Relaxed structures: I-42d SiO2(101) on P42/mnm SnO2(101)

4 cells of SiO2(101) on 3 of SnO2(101), with [010] along [010]; the film is strained by −2.1% and −2.7% in the plane and +0.1% along its normal. The learned potential PET-MAD placed the film on the substrate, for up to three pairs of terminations. DFT then relaxed up to 6 Å on each side of the interface, with the rest of the substrate held and the rest of the film rigid, and the same atoms of each slab alone.

The interface (164 O, 40 Si and 42 Sn atoms), relaxed in r2SCAN+rVV10:
246
Lattice="4.7519 0 0 0 17.195 0 0 0 53.76" pbc="T T F"
O 0.876 0.989 7.341
O 1.494 3.852 7.339
O 0.876 6.72 7.341
O 1.494 9.583 7.339
O 0.876 12.452 7.341
O 1.494 15.315 7.339
Sn 2.195 2.227 8.213
Sn 0.182 5.092 8.213
Sn 2.195 7.959 8.213
Sn 0.182 10.824 8.213
Sn 2.195 13.69 8.213
Sn 0.182 16.555 8.213
O 3.286 0.513 8.911
O 3.84 3.379 8.914
O 3.286 6.245 8.911
O 3.84 9.11 8.914
O 3.286 11.977 8.911
O 3.84 14.842 8.914
O 1.455 2.027 10.094
O 0.92 4.892 10.095
O 1.455 7.759 10.094
O 0.92 10.623 10.095
O 1.455 13.49 10.094
O 0.92 16.355 10.095
Sn 2.407 0.357 10.82
Sn 4.72 3.222 10.821
Sn 2.407 6.088 10.82
Sn 4.72 8.953 10.821
Sn 2.407 11.82 10.82
Sn 4.72 14.685 10.821
O 3.825 1.568 11.641
O 3.3 4.433 11.639
O 3.825 7.3 11.641
O 3.3 10.165 11.639
O 3.825 13.031 11.641
O 3.3 15.896 11.639
O 1.452 0.232 12.668
O 0.923 3.098 12.668
O 1.452 5.964 12.668
O 0.923 8.829 12.668
O 1.452 11.695 12.668
O 0.923 14.561 12.668
Sn 0 1.436 13.481
Sn 2.376 4.302 13.481
Sn 0 7.168 13.481
Sn 2.376 10.034 13.481
Sn 0 12.899 13.481
Sn 2.376 15.765 13.481
O 3.3 2.64 14.293
O 3.828 5.506 14.293
O 3.3 8.372 14.293
O 3.828 11.238 14.293
O 3.3 14.104 14.293
O 3.828 16.97 14.293
O 0.923 1.306 15.325
O 1.452 4.172 15.325
O 0.923 7.037 15.325
O 1.452 9.903 15.325
O 0.923 12.769 15.325
O 1.452 15.635 15.325
Sn 2.376 2.51 16.138
Sn 0 5.376 16.138
Sn 2.376 8.242 16.138
Sn 0 11.107 16.138
Sn 2.376 13.973 16.138
Sn 0 16.839 16.138
O 3.3 0.848 16.95
O 3.828 3.714 16.95
O 3.3 6.58 16.95
O 3.828 9.446 16.95
O 3.3 12.312 16.95
O 3.828 15.178 16.95
O 1.452 2.38 17.983
O 0.923 5.246 17.983
O 1.452 8.111 17.983
O 0.923 10.977 17.983
O 1.452 13.843 17.983
O 0.923 16.709 17.983
Sn 2.376 0.718 18.795
Sn 0 3.584 18.795
Sn 2.376 6.45 18.795
Sn 0 9.316 18.795
Sn 2.376 12.181 18.795
Sn 0 15.047 18.795
O 3.828 1.922 19.607
O 3.3 4.788 19.607
O 3.828 7.654 19.607
O 3.3 10.52 19.607
O 3.828 13.386 19.607
O 3.3 16.251 19.607
O 1.407 0.575 20.601
O 0.955 3.439 20.622
O 1.446 6.309 20.645
O 0.927 9.175 20.64
O 1.437 12.011 20.619
O 0.948 14.881 20.611
Sn 4.736 13.217 21.382
Sn 2.367 16.161 21.392
Sn 0.019 1.826 21.486
Sn 2.386 4.656 21.461
Sn 0.001 7.531 21.466
Sn 2.372 10.362 21.472
O 3.355 14.52 22.2
O 3.759 0.183 22.327
O 3.792 5.906 22.31
O 3.736 11.666 22.34
O 3.39 3.075 22.382
O 3.347 8.762 22.353
O 0.975 13.023 23.142
O 1.358 15.933 23.146
O 1.087 1.554 23.21
O 1.344 4.426 23.225
O 0.985 7.388 23.28
O 1.426 10.253 23.289
Sn 2.249 14.297 23.865
Sn 0.074 5.734 24.096
Sn 0 11.537 24.128
Sn 0.014 17.097 24.082
Sn 2.364 2.87 24.189
Sn 2.373 8.62 24.204
O 3.362 6.98 25.034
O 3.85 9.863 25.044
O 3.61 13.047 25.013
O 3.784 15.538 24.976
O 3.729 1.573 25.056
O 3.408 4.521 25.101
O 1.028 0.278 25.727
O 1.215 2.944 25.808
O 1.072 5.779 25.798
O 1.699 14.419 25.795
Si 2.647 5.767 25.947
O 1.349 8.655 25.909
O 0.96 11.318 25.854
Si 0.296 1.669 26.122
Si 3.309 14.347 26.06
Si 0.347 9.861 26.213
O 3.068 5.814 27.502
O 3.663 14.317 27.599
O 4.621 1.592 27.667
O 4.575 9.822 27.728
Si 0.484 1.927 29.112
Si 3.069 6.24 29.055
Si 3.315 14.715 29.133
O 0.309 3.517 29.249
O 2.582 7.776 29.196
Si 4.61 10.448 29.205
O 0.38 11.979 29.241
O 2.786 16.229 29.238
O 2.015 1.517 29.436
O 4.549 6.079 29.689
O 3.1 10.354 29.765
O 2.344 13.633 29.868
O 4.747 14.612 29.852
O 2.188 5.233 29.979
Si 2.944 0.385 30.119
O 4.42 1.022 30.166
Si 0.651 4.79 30.16
Si 2.288 9.019 30.18
O 0.74 9.471 30.16
Si 0.797 13.246 30.159
O 0.362 4.292 31.671
O 2.739 8.591 31.671
O 0.362 12.889 31.671
O 2.739 17.188 31.671
O 3.388 3.117 33.231
Si 4.559 4.219 33.184
O 1.012 7.416 33.231
Si 2.183 8.518 33.184
O 3.388 11.715 33.231
Si 4.559 12.816 33.184
O 1.012 16.014 33.231
Si 2.183 17.115 33.184
O 1.578 1.321 33.705
O 3.954 5.62 33.705
O 1.578 9.919 33.705
O 3.954 14.218 33.705
Si 2.183 2.724 34.224
O 1.012 3.827 34.178
Si 4.559 7.023 34.224
O 3.388 8.126 34.178
Si 2.183 11.321 34.224
O 1.012 12.424 34.178
Si 4.559 15.62 34.224
O 3.388 16.723 34.178
O 2.739 2.654 35.737
O 0.362 6.953 35.737
O 2.739 11.251 35.737
O 0.362 15.55 35.737
O 1.012 1.479 37.297
Si 2.183 2.581 37.25
O 3.388 5.778 37.297
Si 4.559 6.88 37.25
O 1.012 10.077 37.297
Si 2.183 11.178 37.25
O 3.388 14.375 37.297
Si 4.559 15.477 37.25
O 1.578 3.982 37.771
O 3.954 8.281 37.771
O 1.578 12.58 37.771
O 3.954 16.878 37.771
O 3.388 2.189 38.244
O 1.012 6.487 38.244
O 3.388 10.786 38.244
O 1.012 15.085 38.244
Si 4.559 1.086 38.29
Si 2.183 5.385 38.29
Si 4.559 9.683 38.29
Si 2.183 13.982 38.29
O 0.362 1.016 39.804
O 2.739 5.314 39.804
O 0.362 9.613 39.804
O 2.739 13.912 39.804
Si 4.349 1.107 41.213
O 0.817 4.393 41.247
Si 4.349 9.705 41.213
O 0.817 12.99 41.247
Si 2.061 5.403 41.265
Si 2.061 14 41.265
O 3.189 0.035 41.442
O 3.189 8.632 41.442
O 3.746 2.568 41.459
O 3.746 11.165 41.459
O 1.409 6.856 41.62
O 1.409 15.453 41.62
Si 4.389 3.871 42.189
Si 4.389 12.469 42.189
O 3.205 4.966 42.349
O 3.205 13.564 42.349
O 0.791 0.827 42.419
Si 1.989 8.138 42.403
O 0.791 9.425 42.419
Si 1.989 16.736 42.403
O 0.368 3.311 43.535
O 0.368 11.908 43.535
O 2.275 7.807 43.915
O 2.275 16.405 43.915
Si 0.327 1.76 44.001
Si 0.327 10.357 44.001
O 3.561 1.352 44.107
O 3.561 9.95 44.107
Si 2.667 0.327 45.127
O 1.302 1.283 45.132
Si 2.667 8.924 45.127
O 1.302 9.881 45.132
O 3.325 8.453 46.413
O 3.325 17.051 46.413

The strained slab of I-42d SiO2(101) alone (80 O and 40 Si atoms), relaxed in r2SCAN+rVV10:
120
Lattice="4.7519 0 0 0 17.195 0 0 0 34.56" pbc="T T F"
O 1.077 1.2 6.668
O 1.076 9.796 6.668
Si 0.351 0.703 7.89
O 3.761 8.28 7.889
Si 0.349 9.3 7.89
O 3.766 16.875 7.889
Si 2.728 7.811 8.944
Si 2.731 16.408 8.945
O 1.236 8.29 8.96
O 1.24 16.891 8.96
O 4.641 1.787 9.114
O 4.641 10.383 9.114
O 2.757 6.279 9.472
O 2.758 14.876 9.472
O 3.225 0.166 10.626
Si 4.388 1.456 10.624
O 3.222 8.765 10.625
Si 4.386 10.053 10.625
O 0.845 4.64 10.681
O 0.845 13.238 10.681
Si 2.027 5.736 10.819
Si 2.027 14.333 10.818
O 3.813 2.743 11.41
O 3.813 11.341 11.41
O 0.862 0.994 11.588
O 1.396 7.036 11.567
O 0.859 9.589 11.59
O 1.397 15.635 11.566
Si 4.447 4.2 11.744
Si 4.447 12.798 11.744
O 3.2 5.207 11.779
Si 2.01 8.499 11.78
O 3.2 13.805 11.78
Si 2.012 17.097 11.779
O 0.362 4.294 13.218
O 2.738 8.593 13.218
O 0.362 12.892 13.218
O 2.738 17.19 13.218
Si 4.559 4.221 14.73
Si 2.183 8.52 14.73
Si 4.559 12.819 14.73
Si 2.183 17.117 14.73
O 3.387 3.119 14.777
O 1.011 7.418 14.777
O 3.387 11.717 14.777
O 1.011 16.015 14.777
O 1.577 1.323 15.252
O 3.953 5.622 15.252
O 1.577 9.921 15.252
O 3.953 14.22 15.252
O 1.012 3.829 15.724
O 3.388 8.128 15.724
O 1.012 12.426 15.724
O 3.388 16.725 15.724
Si 2.182 2.726 15.77
Si 4.558 7.025 15.77
Si 2.182 11.323 15.77
Si 4.558 15.622 15.77
O 2.738 2.656 17.284
O 0.362 6.955 17.284
O 2.738 11.253 17.284
O 0.362 15.552 17.284
O 1.011 1.481 18.843
Si 2.183 2.583 18.796
O 3.387 5.78 18.843
Si 4.559 6.882 18.796
O 1.011 10.079 18.843
Si 2.183 11.18 18.796
O 3.387 14.377 18.843
Si 4.559 15.479 18.796
O 1.577 3.984 19.318
O 3.953 8.283 19.318
O 1.577 12.582 19.318
O 3.953 16.88 19.318
Si 4.558 1.088 19.836
O 3.388 2.191 19.79
Si 2.182 5.386 19.836
O 1.012 6.489 19.79
Si 4.558 9.685 19.836
O 3.388 10.788 19.79
Si 2.182 13.984 19.836
O 1.012 15.087 19.79
O 0.362 1.018 21.35
O 2.738 5.316 21.35
O 0.362 9.615 21.35
O 2.738 13.914 21.35
Si 4.348 1.109 22.759
O 0.817 4.395 22.794
Si 2.061 5.405 22.811
Si 4.348 9.707 22.759
O 0.817 12.992 22.794
Si 2.061 14.002 22.811
O 3.188 0.037 22.988
O 3.746 2.57 23.005
O 3.188 8.634 22.988
O 3.746 11.167 23.005
O 1.409 6.858 23.167
O 1.409 15.455 23.167
Si 4.388 3.873 23.735
Si 4.388 12.471 23.735
O 3.205 4.968 23.896
Si 1.988 8.14 23.95
O 3.205 13.566 23.896
Si 1.988 16.738 23.95
O 0.791 0.829 23.966
O 0.791 9.427 23.966
O 0.368 3.312 25.081
O 0.368 11.91 25.081
Si 0.327 1.762 25.547
O 2.274 7.809 25.461
Si 0.327 10.359 25.547
O 2.274 16.407 25.461
O 3.561 1.354 25.653
O 3.561 9.952 25.653
Si 2.667 0.329 26.673
O 1.301 1.285 26.679
Si 2.667 8.926 26.673
O 1.301 9.883 26.679
O 3.324 8.455 27.959
O 3.324 17.053 27.959

The interface (164 O, 40 Si and 42 Sn atoms), relaxed in r2SCAN+rVV10:
246
Lattice="4.7519 0 0 0 17.195 0 0 0 51.84" pbc="T T F"
O 0.876 0.989 6.674
O 1.494 3.852 6.673
O 0.876 6.72 6.674
O 1.494 9.583 6.673
O 0.876 12.452 6.674
O 1.494 15.315 6.673
Sn 2.195 2.227 7.547
Sn 0.182 5.092 7.547
Sn 2.195 7.959 7.547
Sn 0.182 10.824 7.547
Sn 2.195 13.69 7.547
Sn 0.182 16.555 7.547
O 3.286 0.513 8.245
O 3.84 3.379 8.247
O 3.286 6.245 8.245
O 3.84 9.11 8.247
O 3.286 11.977 8.245
O 3.84 14.842 8.247
O 1.455 2.027 9.428
O 0.92 4.892 9.429
O 1.455 7.759 9.428
O 0.92 10.623 9.429
O 1.455 13.49 9.428
O 0.92 16.355 9.429
Sn 2.407 0.357 10.154
Sn 4.72 3.222 10.155
Sn 2.407 6.088 10.154
Sn 4.72 8.953 10.155
Sn 2.407 11.82 10.154
Sn 4.72 14.685 10.155
O 3.825 1.568 10.975
O 3.3 4.433 10.973
O 3.825 7.3 10.975
O 3.3 10.165 10.973
O 3.825 13.031 10.975
O 3.3 15.896 10.973
O 1.452 0.232 12.002
O 0.923 3.098 12.002
O 1.452 5.964 12.002
O 0.923 8.829 12.002
O 1.452 11.695 12.002
O 0.923 14.561 12.002
Sn 0 1.436 12.814
Sn 2.376 4.302 12.814
Sn 0 7.168 12.814
Sn 2.376 10.034 12.814
Sn 0 12.899 12.814
Sn 2.376 15.765 12.814
O 3.3 2.64 13.626
O 3.828 5.506 13.626
O 3.3 8.372 13.626
O 3.828 11.238 13.626
O 3.3 14.104 13.626
O 3.828 16.97 13.626
O 0.923 1.306 14.659
O 1.452 4.172 14.659
O 0.923 7.037 14.659
O 1.452 9.903 14.659
O 0.923 12.769 14.659
O 1.452 15.635 14.659
Sn 2.376 2.51 15.471
Sn 0 5.376 15.471
Sn 2.376 8.242 15.471
Sn 0 11.107 15.471
Sn 2.376 13.973 15.471
Sn 0 16.839 15.471
O 3.3 0.848 16.284
O 3.828 3.714 16.284
O 3.3 6.58 16.284
O 3.828 9.446 16.284
O 3.3 12.312 16.284
O 3.828 15.178 16.284
O 1.452 2.38 17.316
O 0.923 5.246 17.316
O 1.452 8.111 17.316
O 0.923 10.977 17.316
O 1.452 13.843 17.316
O 0.923 16.709 17.316
Sn 2.376 0.718 18.128
Sn 0 3.584 18.128
Sn 2.376 6.45 18.128
Sn 0 9.316 18.128
Sn 2.376 12.181 18.128
Sn 0 15.047 18.128
O 3.828 1.922 18.941
O 3.3 4.788 18.941
O 3.828 7.654 18.941
O 3.3 10.52 18.941
O 3.828 13.386 18.941
O 3.3 16.251 18.941
O 0.943 3.421 19.941
O 1.417 6.306 19.937
O 0.956 14.902 19.945
O 1.454 0.587 19.993
O 0.924 9.185 19.996
O 1.438 12.021 19.953
Sn 0.025 1.801 20.785
Sn 2.341 4.668 20.765
Sn 4.748 7.513 20.779
Sn 2.351 10.396 20.796
Sn 0.035 13.26 20.777
Sn 2.381 16.111 20.776
O 3.301 2.975 21.541
O 3.788 0.205 21.612
O 3.746 5.907 21.586
O 3.347 8.806 21.624
O 3.822 11.574 21.562
O 3.383 14.508 21.594
O 1.3 4.399 22.504
O 1.058 13.017 22.538
O 0.971 7.326 22.558
O 1.438 15.956 22.573
O 0.922 1.613 22.805
O 1.424 10.189 22.823
Sn 2.433 2.901 23.367
Sn 2.427 8.428 23.396
Sn 4.688 11.499 23.397
Sn 4.708 17.057 23.387
Sn 4.612 5.679 23.462
Sn 2.536 14.309 23.474
O 3.696 4.079 24.239
O 3.406 12.684 24.249
O 3.56 7.182 24.306
O 3.638 15.789 24.339
O 3.351 1.316 24.512
O 3.721 9.938 24.541
O 1.253 5.747 24.834
O 1.185 14.447 24.869
Si 2.969 1.169 26.117
Si 3.295 9.849 26.136
O 1.536 0.397 26.173
O 2.016 8.83 26.183
Si 1.201 5.495 26.392
Si 1.167 14.086 26.402
O 2.86 2.663 26.716
O 0.297 12.737 26.67
O 0.335 4.171 26.755
O 2.861 11.26 26.762
O 2.689 5.284 26.972
O 2.647 13.87 27.005
O 3.943 0.348 27.093
O 0.572 6.785 27.149
O 4.422 9.273 27.113
O 0.501 15.299 27.233
Si 3.586 3.995 27.295
Si 0.943 8.325 27.328
Si 3.576 12.606 27.31
Si 0.636 16.884 27.343
O 1.243 17.167 28.821
O 3.746 3.937 28.898
O 1.433 8.512 28.864
O 3.786 12.568 28.907
O 2.008 2.88 30.443
Si 3.172 3.984 30.38
O 4.394 7.206 30.419
Si 0.817 8.316 30.353
O 2.008 11.485 30.436
Si 3.176 12.585 30.379
O 4.395 15.788 30.429
Si 0.799 16.913 30.358
O 0.195 1.101 30.899
O 2.571 5.4 30.899
O 0.195 9.699 30.899
O 2.571 13.998 30.899
Si 0.8 2.504 31.418
O 4.381 3.607 31.371
Si 3.176 6.803 31.418
O 2.005 7.906 31.371
Si 0.8 11.101 31.418
O 4.381 12.204 31.371
Si 3.176 15.4 31.418
O 2.005 16.503 31.371
O 1.356 2.434 32.931
O 3.732 6.733 32.931
O 1.356 11.031 32.931
O 3.732 15.33 32.931
Si 0.8 2.361 34.444
Si 3.176 6.66 34.444
Si 0.8 10.958 34.444
Si 3.176 15.257 34.444
O 4.381 1.259 34.49
O 2.005 5.558 34.49
O 4.381 9.857 34.49
O 2.005 14.155 34.49
O 0.195 3.762 34.965
O 2.571 8.061 34.965
O 0.195 12.36 34.965
O 2.571 16.658 34.965
O 2.005 1.969 35.437
O 4.381 6.267 35.437
O 2.005 10.566 35.437
O 4.381 14.865 35.437
Si 3.176 0.866 35.484
Si 0.8 5.165 35.484
Si 3.176 9.463 35.484
Si 0.8 13.762 35.484
O 3.732 0.796 36.997
O 1.356 5.095 36.997
O 3.732 9.393 36.997
O 1.356 13.692 36.997
Si 3.176 0.723 38.51
Si 0.8 5.021 38.51
Si 3.176 9.32 38.51
Si 0.8 13.619 38.51
O 4.381 3.92 38.557
O 2.005 8.219 38.557
O 4.381 12.517 38.557
O 2.005 16.816 38.557
O 2.571 2.124 39.031
O 0.195 6.423 39.031
O 2.571 10.721 39.031
O 0.195 15.02 39.031
O 4.381 0.331 39.504
Si 3.176 3.526 39.55
O 2.005 4.629 39.504
Si 0.8 7.825 39.55
O 4.381 8.928 39.504
Si 3.176 12.124 39.55
O 2.005 13.227 39.504
Si 0.8 16.423 39.55
O 3.718 3.411 41.087
O 1.331 7.758 41.071
O 3.718 12.009 41.087
O 1.331 16.355 41.071
O 1.975 2.292 42.64
Si 3.057 3.536 42.559
O 4.282 6.549 42.588
Si 0.766 7.545 42.575
O 1.975 10.889 42.64
Si 3.057 12.133 42.559
O 4.282 15.146 42.588
Si 0.766 16.142 42.575
O 0.083 0.433 43.022
O 2.392 4.879 42.994
O 0.083 9.031 43.022
O 2.392 13.477 42.994
Si 0.525 1.914 43.062
Si 0.525 10.511 43.062
O 4.271 3.012 43.547
O 4.271 11.609 43.547
O 1.978 7.345 43.584
O 1.978 15.943 43.584
Si 3.145 6.192 43.77
Si 3.145 14.79 43.77
O 3.726 5.888 45.156
O 3.726 14.485 45.156

The strained slab of I-42d SiO2(101) alone (80 O and 40 Si atoms), relaxed in r2SCAN+rVV10:
120
Lattice="4.7519 0 0 0 17.195 0 0 0 33.6" pbc="T T F"
O 0.142 6.17 7.282
O 0.142 14.77 7.281
O 4.524 3.653 8.341
O 0.922 8.593 8.258
O 4.519 12.253 8.337
O 0.921 17.192 8.259
O 2.144 4.474 8.425
Si 0.637 5.025 8.387
O 2.139 13.07 8.43
Si 0.633 13.623 8.387
Si 4.718 7.3 8.495
Si 4.717 15.899 8.494
O 3.294 7.91 8.906
O 3.293 16.51 8.904
O 2.623 1.902 9.162
Si 3.147 3.438 9.159
O 2.623 10.498 9.162
Si 3.144 12.035 9.159
Si 2.123 0.361 9.283
Si 2.123 8.957 9.283
O 0.436 6.146 9.6
O 0.431 14.745 9.6
O 3.542 3.959 10.642
O 3.543 12.555 10.642
O 1.516 0.024 10.744
O 1.516 8.621 10.744
Si 3.154 3.985 12.201
O 4.388 7.23 12.229
Si 0.828 8.324 12.176
Si 3.155 12.582 12.201
O 4.388 15.827 12.229
Si 0.828 16.921 12.176
O 2.005 2.867 12.264
O 2.005 11.464 12.264
O 0.193 1.1 12.716
O 2.569 5.399 12.716
O 0.193 9.698 12.716
O 2.569 13.997 12.716
Si 0.798 2.503 13.235
O 4.379 3.606 13.189
Si 3.174 6.801 13.235
O 2.003 7.904 13.189
Si 0.798 11.1 13.235
O 4.379 12.203 13.189
Si 3.174 15.399 13.235
O 2.003 16.502 13.189
O 1.354 2.433 14.749
O 3.73 6.731 14.749
O 1.354 11.03 14.749
O 3.73 15.329 14.749
O 4.379 1.258 16.308
Si 0.798 2.36 16.261
O 2.003 5.557 16.308
Si 3.174 6.659 16.261
O 4.379 9.855 16.308
Si 0.798 10.957 16.261
O 2.003 14.154 16.308
Si 3.174 15.256 16.261
O 0.193 3.761 16.782
O 2.569 8.06 16.782
O 0.193 12.358 16.782
O 2.569 16.657 16.782
Si 3.174 0.865 17.301
O 2.003 1.968 17.255
Si 0.798 5.163 17.301
O 4.379 6.266 17.255
Si 3.174 9.462 17.301
O 2.003 10.565 17.255
Si 0.798 13.761 17.301
O 4.379 14.864 17.255
O 3.73 0.795 18.815
O 1.354 5.093 18.815
O 3.73 9.392 18.815
O 1.354 13.691 18.815
Si 3.174 0.722 20.327
Si 0.798 5.02 20.327
Si 3.174 9.319 20.327
Si 0.798 13.618 20.327
O 4.379 3.919 20.374
O 2.003 8.217 20.374
O 4.379 12.516 20.374
O 2.003 16.815 20.374
O 2.569 2.123 20.849
O 0.193 6.422 20.849
O 2.569 10.72 20.849
O 0.193 15.019 20.849
O 4.379 0.33 21.321
O 2.003 4.628 21.321
O 4.379 8.927 21.321
O 2.003 13.226 21.321
Si 3.174 3.525 21.367
Si 0.798 7.824 21.367
Si 3.174 12.123 21.367
Si 0.798 16.422 21.367
O 3.716 3.41 22.904
O 1.329 7.757 22.889
O 3.716 12.008 22.904
O 1.329 16.354 22.889
Si 3.055 3.534 24.376
O 4.28 6.548 24.405
Si 0.764 7.543 24.393
Si 3.055 12.132 24.376
O 4.28 15.145 24.405
Si 0.764 16.141 24.393
O 1.973 2.29 24.458
O 1.973 10.888 24.458
O 0.081 0.432 24.84
O 2.39 4.878 24.811
O 0.081 9.03 24.84
O 2.39 13.476 24.811
Si 0.523 1.913 24.879
Si 0.523 10.51 24.879
O 4.269 3.011 25.364
O 1.976 7.344 25.402
O 4.269 11.608 25.364
O 1.976 15.942 25.402
Si 3.143 6.191 25.588
Si 3.143 14.789 25.588
O 3.724 5.887 26.973
O 3.724 14.484 26.973
